Relaxed structures from a DFT study of HCl adsorbed on bare TiN(111), ending in Ti

They can include metastable forms and reference structures, such as a clean host or a free molecule. Learned potentials proposed many of the starting structures, and made any amorphous part.

A slab (ClHN36O12Ti48, net moment 7 μB), relaxed in r2SCAN+rVV10 with the first 48 atoms held:
98
Lattice="10.3475 0 0 -5.1737 8.9612 0 0 0 25" pbc="T T F"
O 1.725 0 5
O 6.898 0 5
O -0.862 1.494 5
O 4.311 1.494 5
O 1.725 2.987 5
O 6.898 2.987 5
O -0.862 4.481 5
O 4.311 4.481 5
O -3.449 5.974 5
O 1.725 5.974 5
O -0.862 7.468 5
O 4.311 7.468 5
Ti 3.449 0 5.95
Ti 8.623 0 5.95
Ti 0.862 1.494 5.95
Ti 6.036 1.494 5.95
Ti -1.725 2.987 5.95
Ti 3.449 2.987 5.95
Ti 0.862 4.481 5.95
Ti 6.036 4.481 5.95
Ti -1.725 5.974 5.95
Ti 3.449 5.974 5.95
Ti -4.311 7.468 5.95
Ti 0.862 7.468 5.95
N 0 0 7.17
N 5.174 0 7.17
N 2.587 1.494 7.17
N 7.761 1.494 7.17
N 0 2.987 7.17
N 5.174 2.987 7.17
N -2.587 4.481 7.17
N 2.587 4.481 7.17
N 0 5.974 7.17
N 5.174 5.974 7.17
N -2.587 7.468 7.17
N 2.587 7.468 7.17
Ti 1.725 0 8.389
Ti 6.898 0 8.389
Ti -0.862 1.494 8.389
Ti 4.311 1.494 8.389
Ti 1.725 2.987 8.389
Ti 6.898 2.987 8.389
Ti -0.862 4.481 8.389
Ti 4.311 4.481 8.389
Ti -3.449 5.974 8.389
Ti 1.725 5.974 8.389
Ti -0.862 7.468 8.389
Ti 4.311 7.468 8.389
N 3.45 0.003 9.628
N 8.627 0.003 9.631
N 0.863 1.495 9.634
N 6.039 1.497 9.627
N -1.723 2.992 9.626
N 3.45 2.989 9.628
N 0.862 4.483 9.628
N 6.036 4.484 9.629
N -1.722 5.979 9.628
N 3.451 5.977 9.628
N -4.311 7.472 9.632
N 0.866 7.471 9.629
Ti 5.175 0.005 10.863
Ti 2.583 1.492 10.87
Ti 7.766 1.491 10.857
Ti 0.001 2.988 10.872
Ti 5.175 2.985 10.87
Ti -2.585 4.483 10.864
Ti 2.586 4.477 10.867
Ti -0.001 5.974 10.869
Ti 5.174 5.981 10.867
Ti -2.59 7.472 10.871
Ti 2.597 7.476 10.873
Ti 5.172 8.957 10.873
N 1.729 0.007 12.105
N 6.887 0.005 12.077
N -0.86 1.498 12.104
N 4.306 1.499 12.076
N 1.739 3.005 12.081
N 6.9 2.993 12.076
N -0.855 4.497 12.079
N 4.313 4.485 12.079
N -3.442 5.966 12.078
N 1.724 5.976 12.08
N -0.856 7.47 12.08
N 4.319 7.462 12.101
Ti 3.489 0.009 13.205
Ti 8.609 0.019 13.214
Ti 0.876 1.521 13.207
Ti 6.06 1.502 13.201
Ti -1.74 3.013 13.198
Ti 3.464 2.989 13.209
Ti 0.861 4.484 13.216
Ti 6.036 4.495 13.21
Ti -1.726 5.984 13.21
Ti 3.439 5.967 13.206
Ti -4.303 7.471 13.206
Ti 0.873 7.473 13.21
H 7.753 1.513 14.189
Cl 0.038 0.002 15.002

A slab (ClHN36O12Ti48, net moment 9.3 μB), relaxed in r2SCAN+rVV10 with the first 48 atoms held:
98
Lattice="10.3475 0 0 -5.1737 8.9612 0 0 0 25" pbc="T T F"
O 1.725 0 5
O 6.898 0 5
O -0.862 1.494 5
O 4.311 1.494 5
O 1.725 2.987 5
O 6.898 2.987 5
O -0.862 4.481 5
O 4.311 4.481 5
O -3.449 5.974 5
O 1.725 5.974 5
O -0.862 7.468 5
O 4.311 7.468 5
Ti 3.449 0 5.95
Ti 8.623 0 5.95
Ti 0.862 1.494 5.95
Ti 6.036 1.494 5.95
Ti -1.725 2.987 5.95
Ti 3.449 2.987 5.95
Ti 0.862 4.481 5.95
Ti 6.036 4.481 5.95
Ti -1.725 5.974 5.95
Ti 3.449 5.974 5.95
Ti -4.311 7.468 5.95
Ti 0.862 7.468 5.95
N 0 0 7.17
N 5.174 0 7.17
N 2.587 1.494 7.17
N 7.761 1.494 7.17
N 0 2.987 7.17
N 5.174 2.987 7.17
N -2.587 4.481 7.17
N 2.587 4.481 7.17
N 0 5.974 7.17
N 5.174 5.974 7.17
N -2.587 7.468 7.17
N 2.587 7.468 7.17
Ti 1.725 0 8.389
Ti 6.898 0 8.389
Ti -0.862 1.494 8.389
Ti 4.311 1.494 8.389
Ti 1.725 2.987 8.389
Ti 6.898 2.987 8.389
Ti -0.862 4.481 8.389
Ti 4.311 4.481 8.389
Ti -3.449 5.974 8.389
Ti 1.725 5.974 8.389
Ti -0.862 7.468 8.389
Ti 4.311 7.468 8.389
N 3.45 0.001 9.63
N 8.627 0.002 9.63
N 0.863 1.495 9.63
N 6.037 1.497 9.628
N -1.723 2.991 9.628
N 3.451 2.991 9.629
N 0.865 4.484 9.628
N 6.037 4.486 9.63
N -1.725 5.979 9.63
N 3.453 5.978 9.63
N -4.31 7.471 9.633
N 0.865 7.471 9.628
Ti 5.175 0 10.863
Ti 2.589 1.497 10.866
Ti 7.763 1.497 10.868
Ti -0.001 2.988 10.863
Ti 5.173 2.988 10.864
Ti -2.587 4.48 10.865
Ti 2.588 4.481 10.864
Ti 0.002 5.978 10.868
Ti 5.177 5.981 10.88
Ti -2.593 7.468 10.875
Ti 2.586 7.468 10.865
Ti -5.171 8.956 10.875
N 1.724 -0.001 12.092
N 6.899 0.004 12.081
N -0.858 1.498 12.082
N 4.317 1.5 12.079
N 1.727 2.995 12.079
N 6.9 2.993 12.082
N -0.859 4.483 12.081
N 4.313 4.484 12.085
N -3.446 5.981 12.096
N 1.729 5.979 12.082
N -0.861 7.474 12.082
N 4.316 7.474 12.096
Ti 3.458 0.022 13.199
Ti 8.616 0.018 13.205
Ti 0.877 1.512 13.199
Ti 6.045 1.505 13.21
Ti -1.719 2.993 13.212
Ti 3.452 2.992 13.212
Ti 0.867 4.494 13.209
Ti 6.041 4.486 13.207
Ti -1.706 5.977 13.205
Ti 3.451 5.981 13.207
Ti 0.865 7.476 13.212
Ti -4.309 7.472 13.276
Cl 6.031 7.461 15.906
H -3.673 8.57 16.124

A slab (ClHN36O12Ti48, net moment 7.5 μB), relaxed in r2SCAN+rVV10 with the first 48 atoms held:
98
Lattice="10.3475 0 0 -5.1737 8.9612 0 0 0 25" pbc="T T F"
O 1.725 0 5
O 6.898 0 5
O -0.862 1.494 5
O 4.311 1.494 5
O 1.725 2.987 5
O 6.898 2.987 5
O -0.862 4.481 5
O 4.311 4.481 5
O -3.449 5.974 5
O 1.725 5.974 5
O -0.862 7.468 5
O 4.311 7.468 5
Ti 3.449 0 5.95
Ti 8.623 0 5.95
Ti 0.862 1.494 5.95
Ti 6.036 1.494 5.95
Ti -1.725 2.987 5.95
Ti 3.449 2.987 5.95
Ti 0.862 4.481 5.95
Ti 6.036 4.481 5.95
Ti -1.725 5.974 5.95
Ti 3.449 5.974 5.95
Ti -4.311 7.468 5.95
Ti 0.862 7.468 5.95
N 0 0 7.17
N 5.174 0 7.17
N 2.587 1.494 7.17
N 7.761 1.494 7.17
N 0 2.987 7.17
N 5.174 2.987 7.17
N -2.587 4.481 7.17
N 2.587 4.481 7.17
N 0 5.974 7.17
N 5.174 5.974 7.17
N -2.587 7.468 7.17
N 2.587 7.468 7.17
Ti 1.725 0 8.389
Ti 6.898 0 8.389
Ti -0.862 1.494 8.389
Ti 4.311 1.494 8.389
Ti 1.725 2.987 8.389
Ti 6.898 2.987 8.389
Ti -0.862 4.481 8.389
Ti 4.311 4.481 8.389
Ti -3.449 5.974 8.389
Ti 1.725 5.974 8.389
Ti -0.862 7.468 8.389
Ti 4.311 7.468 8.389
N 3.45 0.003 9.629
N 8.625 0.002 9.632
N 0.865 1.499 9.632
N 6.038 1.495 9.63
N -1.722 2.989 9.629
N 3.453 2.991 9.628
N 0.865 4.485 9.629
N 6.04 4.481 9.632
N -1.724 5.977 9.629
N 3.451 5.979 9.632
N -4.312 7.471 9.631
N 0.86 7.471 9.631
Ti 0.001 0.006 10.865
Ti 5.168 0.004 10.868
Ti 2.596 1.493 10.871
Ti 7.763 1.493 10.874
Ti -0.001 2.992 10.865
Ti 5.173 2.983 10.867
Ti -2.578 4.483 10.869
Ti 2.59 4.485 10.872
Ti -0.005 5.971 10.87
Ti 5.176 5.971 10.864
Ti -2.591 7.468 10.859
Ti 2.582 7.469 10.864
N 1.723 0.011 12.083
N -0.854 1.5 12.086
N 4.32 1.506 12.091
N 1.728 2.999 12.082
N 6.903 2.986 12.082
N -0.854 4.476 12.091
N 4.317 4.484 12.087
N 1.729 5.984 12.084
N 6.897 5.973 12.087
N -0.864 7.474 12.083
N 4.303 7.473 12.067
N 1.728 8.96 12.087
Ti 8.637 0.007 13.234
Ti 0.877 1.527 13.205
Ti 6.045 1.488 13.21
Ti -1.716 2.992 13.209
Ti 3.458 2.999 13.21
Ti 0.871 4.508 13.209
Ti 6.048 4.466 13.202
Ti -1.732 5.997 13.207
Ti 3.461 5.989 13.233
Ti -4.294 7.481 13.223
Ti 0.858 7.473 13.204
Ti -1.737 8.959 13.209
H -2.576 7.473 14.21
Cl 4.32 7.475 15.046

A slab (ClHN36O12Ti48, net moment 9.3 μB), relaxed in r2SCAN+rVV10 with the first 48 atoms held:
98
Lattice="10.3475 0 0 -5.1737 8.9612 0 0 0 25" pbc="T T F"
O 1.725 0 5
O 6.898 0 5
O -0.862 1.494 5
O 4.311 1.494 5
O 1.725 2.987 5
O 6.898 2.987 5
O -0.862 4.481 5
O 4.311 4.481 5
O -3.449 5.974 5
O 1.725 5.974 5
O -0.862 7.468 5
O 4.311 7.468 5
Ti 3.449 0 5.95
Ti 8.623 0 5.95
Ti 0.862 1.494 5.95
Ti 6.036 1.494 5.95
Ti -1.725 2.987 5.95
Ti 3.449 2.987 5.95
Ti 0.862 4.481 5.95
Ti 6.036 4.481 5.95
Ti -1.725 5.974 5.95
Ti 3.449 5.974 5.95
Ti -4.311 7.468 5.95
Ti 0.862 7.468 5.95
N 0 0 7.17
N 5.174 0 7.17
N 2.587 1.494 7.17
N 7.761 1.494 7.17
N 0 2.987 7.17
N 5.174 2.987 7.17
N -2.587 4.481 7.17
N 2.587 4.481 7.17
N 0 5.974 7.17
N 5.174 5.974 7.17
N -2.587 7.468 7.17
N 2.587 7.468 7.17
Ti 1.725 0 8.389
Ti 6.898 0 8.389
Ti -0.862 1.494 8.389
Ti 4.311 1.494 8.389
Ti 1.725 2.987 8.389
Ti 6.898 2.987 8.389
Ti -0.862 4.481 8.389
Ti 4.311 4.481 8.389
Ti -3.449 5.974 8.389
Ti 1.725 5.974 8.389
Ti -0.862 7.468 8.389
Ti 4.311 7.468 8.389
N 3.45 0.001 9.63
N 8.627 0.002 9.63
N 0.863 1.494 9.63
N 6.037 1.497 9.628
N -1.724 2.991 9.628
N 3.451 2.99 9.629
N 0.864 4.484 9.628
N 6.037 4.485 9.63
N -1.725 5.979 9.63
N 3.453 5.978 9.63
N -4.31 7.471 9.633
N 0.865 7.471 9.629
Ti 5.174 -0.001 10.865
Ti 2.589 1.496 10.866
Ti 7.762 1.497 10.866
Ti -0.001 2.988 10.863
Ti 5.173 2.988 10.864
Ti -2.587 4.48 10.865
Ti 2.588 4.481 10.865
Ti 0.001 5.977 10.867
Ti 5.177 5.981 10.88
Ti -2.593 7.468 10.876
Ti 2.586 7.467 10.865
Ti -5.171 8.956 10.876
N 1.723 -0.001 12.093
N 6.898 0.003 12.08
N -0.858 1.498 12.081
N 4.316 1.499 12.08
N 1.727 2.995 12.079
N 6.9 2.993 12.081
N -0.86 4.483 12.081
N 4.313 4.484 12.085
N -3.446 5.981 12.095
N 1.728 5.979 12.082
N -0.862 7.474 12.084
N 4.316 7.474 12.096
Ti 3.456 0.02 13.203
Ti 8.615 0.019 13.204
Ti 0.875 1.512 13.198
Ti 6.045 1.504 13.209
Ti -1.72 2.993 13.212
Ti 3.451 2.991 13.212
Ti 0.866 4.492 13.21
Ti 6.041 4.486 13.205
Ti -1.708 5.977 13.206
Ti 3.45 5.98 13.207
Ti 0.865 7.475 13.212
Ti -4.309 7.472 13.277
Cl 5.943 7.428 15.901
H -3.88 8.579 16.199

A slab (ClHN36O12Ti48, net moment 7.1 μB), relaxed in rev-vdW-DF2 with the first 48 atoms held:
98
Lattice="10.362 0 0 -5.181 8.9737 0 0 0 25.035" pbc="T T F"
O 1.727 0 5.007
O 6.908 0 5.007
O -0.863 1.496 5.007
O 4.317 1.496 5.007
O 1.727 2.991 5.007
O 6.908 2.991 5.007
O -0.863 4.487 5.007
O 4.317 4.487 5.007
O -3.454 5.982 5.007
O 1.727 5.982 5.007
O -0.863 7.479 5.007
O 4.317 7.479 5.007
Ti 3.454 0 5.958
Ti 8.635 0 5.958
Ti 0.863 1.496 5.958
Ti 6.045 1.496 5.958
Ti -1.727 2.991 5.958
Ti 3.454 2.991 5.958
Ti 0.863 4.487 5.958
Ti 6.045 4.487 5.958
Ti -1.727 5.982 5.958
Ti 3.454 5.982 5.958
Ti -4.317 7.479 5.958
Ti 0.863 7.479 5.958
N 0 0 7.18
N 5.181 0 7.18
N 2.591 1.496 7.18
N 7.772 1.496 7.18
N 0 2.991 7.18
N 5.181 2.991 7.18
N -2.591 4.487 7.18
N 2.591 4.487 7.18
N 0 5.982 7.18
N 5.181 5.982 7.18
N -2.591 7.479 7.18
N 2.591 7.479 7.18
Ti 1.727 0 8.401
Ti 6.908 0 8.401
Ti -0.863 1.496 8.401
Ti 4.317 1.496 8.401
Ti 1.727 2.991 8.401
Ti 6.908 2.991 8.401
Ti -0.863 4.487 8.401
Ti 4.317 4.487 8.401
Ti -3.454 5.982 8.401
Ti 1.727 5.982 8.401
Ti -0.863 7.479 8.401
Ti 4.317 7.479 8.401
N 3.454 0.001 9.641
N 8.639 0.003 9.641
N 0.864 1.496 9.641
N 6.046 1.499 9.639
N -1.726 2.995 9.64
N 3.455 2.994 9.64
N 0.865 4.49 9.639
N 6.045 4.492 9.641
N -1.727 5.987 9.641
N 3.458 5.986 9.641
N -4.316 7.481 9.643
N 0.867 7.481 9.64
Ti 5.182 0 10.877
Ti 2.591 1.497 10.876
Ti 7.772 1.498 10.878
Ti -0.001 2.993 10.877
Ti 5.181 2.992 10.877
Ti -2.591 4.488 10.878
Ti 2.591 4.487 10.877
Ti 0.002 5.985 10.878
Ti 5.185 5.989 10.891
Ti -2.595 7.479 10.889
Ti 2.592 7.478 10.878
Ti -5.178 8.97 10.889
N 1.727 0.001 12.119
N 6.91 0.004 12.106
N -0.861 1.499 12.107
N 4.321 1.5 12.105
N 1.729 2.997 12.105
N 6.911 2.994 12.107
N -0.861 4.491 12.106
N 4.319 4.49 12.107
N -3.453 5.989 12.125
N 1.728 5.986 12.107
N -0.862 7.482 12.107
N 4.323 7.482 12.125
Ti 3.465 0.016 13.207
Ti 8.629 0.015 13.211
Ti 0.872 1.513 13.207
Ti 6.049 1.504 13.217
Ti -1.722 2.999 13.216
Ti 3.457 2.997 13.218
Ti 0.868 4.495 13.217
Ti 6.046 4.484 13.211
Ti -1.711 5.985 13.211
Ti 3.451 5.982 13.211
Ti 0.867 7.486 13.216
Ti -4.314 7.485 13.273
Cl 5.936 7.293 15.855
H -3.804 8.363 16.311

A slab (ClHN36O12Ti48, net moment 6.7 μB), relaxed in vdW-DF2 with the first 48 atoms held:
98
Lattice="10.6041 0 0 -5.3021 9.1834 0 0 0 25.62" pbc="T T F"
O 1.768 0 5.124
O 7.069 0 5.124
O -0.883 1.531 5.124
O 4.418 1.531 5.124
O 1.768 3.061 5.124
O 7.069 3.061 5.124
O -0.883 4.592 5.124
O 4.418 4.592 5.124
O -3.535 6.122 5.124
O 1.768 6.122 5.124
O -0.883 7.653 5.124
O 4.418 7.653 5.124
Ti 3.534 0 6.098
Ti 8.837 0 6.098
Ti 0.883 1.531 6.098
Ti 6.186 1.531 6.098
Ti -1.768 3.061 6.098
Ti 3.534 3.061 6.098
Ti 0.883 4.592 6.098
Ti 6.186 4.592 6.098
Ti -1.768 6.122 6.098
Ti 3.534 6.122 6.098
Ti -4.418 7.653 6.098
Ti 0.883 7.653 6.098
N 0 0 7.348
N 5.302 0 7.348
N 2.651 1.531 7.348
N 7.953 1.531 7.348
N 0 3.061 7.348
N 5.302 3.061 7.348
N -2.651 4.592 7.348
N 2.651 4.592 7.348
N 0 6.122 7.348
N 5.302 6.122 7.348
N -2.651 7.653 7.348
N 2.651 7.653 7.348
Ti 1.768 0 8.597
Ti 7.069 0 8.597
Ti -0.883 1.531 8.597
Ti 4.418 1.531 8.597
Ti 1.768 3.061 8.597
Ti 7.069 3.061 8.597
Ti -0.883 4.592 8.597
Ti 4.418 4.592 8.597
Ti -3.535 6.122 8.597
Ti 1.768 6.122 8.597
Ti -0.883 7.653 8.597
Ti 4.418 7.653 8.597
N 3.535 0 9.863
N 8.841 0.002 9.863
N 0.884 1.531 9.863
N 6.187 1.533 9.86
N -1.767 3.065 9.861
N 3.536 3.063 9.862
N 0.885 4.594 9.86
N 6.186 4.597 9.863
N -1.768 6.127 9.863
N 3.539 6.125 9.863
N -4.417 7.655 9.867
N 0.886 7.655 9.861
Ti 5.303 -0.001 11.128
Ti 2.652 1.533 11.127
Ti 7.954 1.533 11.129
Ti -0.001 3.062 11.128
Ti 5.301 3.062 11.128
Ti -2.651 4.591 11.129
Ti 2.651 4.592 11.129
Ti 0.002 6.124 11.129
Ti 5.307 6.131 11.146
Ti -2.658 7.653 11.144
Ti 2.65 7.652 11.129
Ti -5.298 9.177 11.144
N 1.767 -0.001 12.402
N 7.07 0.003 12.387
N -0.881 1.533 12.388
N 4.421 1.535 12.386
N 1.77 3.066 12.386
N 7.072 3.064 12.388
N -0.881 4.595 12.388
N 4.42 4.595 12.389
N -3.535 6.129 12.408
N 1.768 6.126 12.389
N -0.883 7.656 12.388
N 4.424 7.657 12.409
Ti 3.545 0.017 13.515
Ti 8.829 0.015 13.518
Ti 0.893 1.549 13.515
Ti 6.19 1.539 13.525
Ti -1.763 3.067 13.525
Ti 3.538 3.067 13.527
Ti 0.888 4.6 13.525
Ti 6.188 4.589 13.519
Ti -1.752 6.123 13.518
Ti 3.531 6.122 13.52
Ti 0.886 7.66 13.525
Ti -4.415 7.659 13.601
Cl 6.098 7.504 16.326
H -3.883 8.569 16.767

A slab (ClHN36O12Ti48, net moment 8 μB), relaxed in RPBE with the first 48 atoms held:
98
Lattice="10.4686 0 0 -5.2343 9.066 0 0 0 25.2925" pbc="T T F"
O 1.745 0 5.059
O 6.979 0 5.059
O -0.872 1.512 5.059
O 4.361 1.512 5.059
O 1.745 3.022 5.059
O 6.979 3.022 5.059
O -0.872 4.533 5.059
O 4.361 4.533 5.059
O -3.489 6.044 5.059
O 1.745 6.044 5.059
O -0.872 7.555 5.059
O 4.361 7.555 5.059
Ti 3.489 0 6.02
Ti 8.724 0 6.02
Ti 0.872 1.512 6.02
Ti 6.107 1.512 6.02
Ti -1.745 3.022 6.02
Ti 3.489 3.022 6.02
Ti 0.872 4.533 6.02
Ti 6.107 4.533 6.02
Ti -1.745 6.044 6.02
Ti 3.489 6.044 6.02
Ti -4.361 7.555 6.02
Ti 0.872 7.555 6.02
N 0 0 7.254
N 5.234 0 7.254
N 2.617 1.512 7.254
N 7.852 1.512 7.254
N 0 3.022 7.254
N 5.234 3.022 7.254
N -2.617 4.533 7.254
N 2.617 4.533 7.254
N 0 6.044 7.254
N 5.234 6.044 7.254
N -2.617 7.555 7.254
N 2.617 7.555 7.254
Ti 1.745 0 8.487
Ti 6.979 0 8.487
Ti -0.872 1.512 8.487
Ti 4.361 1.512 8.487
Ti 1.745 3.022 8.487
Ti 6.979 3.022 8.487
Ti -0.872 4.533 8.487
Ti 4.361 4.533 8.487
Ti -3.489 6.044 8.487
Ti 1.745 6.044 8.487
Ti -0.872 7.555 8.487
Ti 4.361 7.555 8.487
N 3.49 0.001 9.741
N 8.728 0.003 9.742
N 0.873 1.512 9.741
N 6.108 1.515 9.739
N -1.744 3.027 9.74
N 3.491 3.025 9.74
N 0.875 4.536 9.739
N 6.108 4.539 9.741
N -1.744 6.049 9.742
N 3.494 6.048 9.742
N -4.36 7.558 9.745
N 0.876 7.558 9.74
Ti 5.236 0 10.99
Ti 2.619 1.514 10.989
Ti 7.853 1.514 10.991
Ti -0.001 3.023 10.99
Ti 5.234 3.023 10.991
Ti -2.617 4.533 10.991
Ti 2.618 4.534 10.991
Ti 0.001 6.047 10.991
Ti 5.238 6.051 11.005
Ti -2.622 7.556 11.002
Ti 2.617 7.555 10.991
Ti -5.231 9.062 11.002
N 1.745 0.001 12.244
N 6.981 0.005 12.231
N -0.869 1.515 12.232
N 4.366 1.518 12.229
N 1.748 3.029 12.229
N 6.982 3.026 12.232
N -0.869 4.537 12.231
N 4.365 4.538 12.233
N 1.747 6.049 12.232
N -3.488 6.052 12.25
N -0.87 7.56 12.232
N 4.368 7.561 12.25
Ti 3.5 0.018 13.339
Ti 8.719 0.015 13.346
Ti 0.883 1.53 13.339
Ti 6.112 1.521 13.349
Ti 0.878 4.543 13.349
Ti 6.111 4.534 13.346
Ti -1.729 6.048 13.346
Ti 3.488 6.048 13.346
Ti -1.739 3.031 13.35
Ti 3.494 3.03 13.351
Ti -4.357 7.564 13.414
Ti 0.877 7.565 13.35
Cl 6.095 7.538 16.227
H -3.729 8.647 16.458

A slab (ClHN36O12Ti48, net moment 4.5 μB), relaxed in rev-vdW-DF2 with the first 48 atoms held:
98
Lattice="10.362 0 0 -5.181 8.9737 0 0 0 25.035" pbc="T T F"
O 1.727 0 5.007
O 6.908 0 5.007
O -0.863 1.496 5.007
O 4.317 1.496 5.007
O 1.727 2.991 5.007
O 6.908 2.991 5.007
O -0.863 4.487 5.007
O 4.317 4.487 5.007
O -3.454 5.982 5.007
O 1.727 5.982 5.007
O -0.863 7.479 5.007
O 4.317 7.479 5.007
Ti 3.454 0 5.958
Ti 8.635 0 5.958
Ti 0.863 1.496 5.958
Ti 6.045 1.496 5.958
Ti -1.727 2.991 5.958
Ti 3.454 2.991 5.958
Ti 0.863 4.487 5.958
Ti 6.045 4.487 5.958
Ti -1.727 5.982 5.958
Ti 3.454 5.982 5.958
Ti -4.317 7.479 5.958
Ti 0.863 7.479 5.958
N 0 0 7.18
N 5.181 0 7.18
N 2.591 1.496 7.18
N 7.772 1.496 7.18
N 0 2.991 7.18
N 5.181 2.991 7.18
N -2.591 4.487 7.18
N 2.591 4.487 7.18
N 0 5.982 7.18
N 5.181 5.982 7.18
N -2.591 7.479 7.18
N 2.591 7.479 7.18
Ti 1.727 0 8.401
Ti 6.908 0 8.401
Ti -0.863 1.496 8.401
Ti 4.317 1.496 8.401
Ti 1.727 2.991 8.401
Ti 6.908 2.991 8.401
Ti -0.863 4.487 8.401
Ti 4.317 4.487 8.401
Ti -3.454 5.982 8.401
Ti 1.727 5.982 8.401
Ti -0.863 7.479 8.401
Ti 4.317 7.479 8.401
N 3.454 0.003 9.639
N 8.64 0.002 9.643
N 0.863 1.497 9.645
N 6.046 1.499 9.639
N -1.724 2.994 9.638
N 3.455 2.993 9.64
N 0.864 4.489 9.64
N 6.046 4.489 9.64
N -1.725 5.987 9.64
N 3.456 5.986 9.639
N -4.316 7.483 9.643
N 0.867 7.482 9.641
Ti 5.179 0.005 10.875
Ti 2.587 1.496 10.881
Ti 7.776 1.493 10.872
Ti 0 2.993 10.884
Ti 5.182 2.988 10.882
Ti -2.585 4.486 10.876
Ti 2.592 4.487 10.878
Ti 0 5.985 10.88
Ti 5.183 5.986 10.878
Ti -2.592 7.482 10.882
Ti 2.598 7.484 10.884
Ti 5.18 8.97 10.883
N 1.733 0.005 12.128
N -0.857 1.501 12.122
N 4.31 1.5 12.105
N 1.74 3.011 12.105
N 6.908 3 12.103
N -0.856 4.502 12.106
N 4.319 4.49 12.107
N -3.444 5.973 12.104
N 1.728 5.985 12.107
N -0.86 7.481 12.107
N 4.322 7.471 12.12
N 1.715 8.973 12.103
Ti 3.49 0.009 13.213
Ti 8.629 0.026 13.228
Ti 0.877 1.514 13.218
Ti 6.074 1.501 13.208
Ti 3.462 2.993 13.213
Ti 8.617 3.006 13.208
Ti 0.862 4.492 13.217
Ti 6.042 4.506 13.213
Ti -1.725 5.991 13.213
Ti 3.448 5.975 13.213
Ti -4.319 7.48 13.216
Ti 0.869 7.479 13.215
H 7.762 1.517 14.218
Cl -5.125 8.97 15.019

A slab (ClHN36O12Ti48, net moment 4 μB), relaxed in vdW-DF2 with the first 48 atoms held:
98
Lattice="10.6041 0 0 -5.3021 9.1834 0 0 0 25.62" pbc="T T F"
O 1.768 0 5.124
O 7.069 0 5.124
O -0.883 1.531 5.124
O 4.418 1.531 5.124
O 1.768 3.061 5.124
O 7.069 3.061 5.124
O -0.883 4.592 5.124
O 4.418 4.592 5.124
O -3.535 6.122 5.124
O 1.768 6.122 5.124
O -0.883 7.653 5.124
O 4.418 7.653 5.124
Ti 3.534 0 6.098
Ti 8.837 0 6.098
Ti 0.883 1.531 6.098
Ti 6.186 1.531 6.098
Ti -1.768 3.061 6.098
Ti 3.534 3.061 6.098
Ti 0.883 4.592 6.098
Ti 6.186 4.592 6.098
Ti -1.768 6.122 6.098
Ti 3.534 6.122 6.098
Ti -4.418 7.653 6.098
Ti 0.883 7.653 6.098
N 0 0 7.348
N 5.302 0 7.348
N 2.651 1.531 7.348
N 7.953 1.531 7.348
N 0 3.061 7.348
N 5.302 3.061 7.348
N -2.651 4.592 7.348
N 2.651 4.592 7.348
N 0 6.122 7.348
N 5.302 6.122 7.348
N -2.651 7.653 7.348
N 2.651 7.653 7.348
Ti 1.768 0 8.597
Ti 7.069 0 8.597
Ti -0.883 1.531 8.597
Ti 4.418 1.531 8.597
Ti 1.768 3.061 8.597
Ti 7.069 3.061 8.597
Ti -0.883 4.592 8.597
Ti 4.418 4.592 8.597
Ti -3.535 6.122 8.597
Ti 1.768 6.122 8.597
Ti -0.883 7.653 8.597
Ti 4.418 7.653 8.597
N 3.535 0.002 9.86
N 8.842 0.002 9.867
N 0.883 1.53 9.868
N 6.189 1.533 9.86
N -1.766 3.064 9.86
N 3.535 3.062 9.861
N 0.883 4.593 9.861
N 6.186 4.595 9.861
N -1.766 6.126 9.861
N 3.535 6.125 9.86
N -4.418 7.658 9.866
N 0.887 7.655 9.861
Ti 5.305 0.004 11.126
Ti 2.647 1.528 11.131
Ti 7.959 1.528 11.121
Ti -0.003 3.06 11.135
Ti 5.303 3.058 11.133
Ti -2.649 4.592 11.128
Ti 2.65 4.588 11.13
Ti -0.001 6.123 11.131
Ti 5.301 6.128 11.128
Ti -2.655 7.658 11.134
Ti 2.66 7.659 11.136
Ti 5.3 9.179 11.145
N 1.771 0.003 12.421
N -0.876 1.532 12.415
N 4.411 1.534 12.383
N 1.781 3.082 12.383
N 7.068 3.07 12.383
N -0.878 4.606 12.385
N 4.418 4.593 12.385
N -3.524 6.111 12.381
N 1.767 6.122 12.386
N 4.424 7.646 12.414
N -0.881 7.655 12.386
N 1.751 9.182 12.382
Ti 3.578 0.009 13.517
Ti 8.806 0.019 13.538
Ti 6.208 1.538 13.519
Ti 0.91 1.568 13.528
Ti 3.545 3.061 13.522
Ti 8.817 3.082 13.515
Ti 0.878 4.595 13.524
Ti 6.179 4.614 13.52
Ti -1.766 6.129 13.521
Ti 3.524 6.111 13.517
Ti -4.407 7.634 13.53
Ti 0.887 7.648 13.522
H 7.936 1.559 14.508
Cl -5.245 9.18 15.367
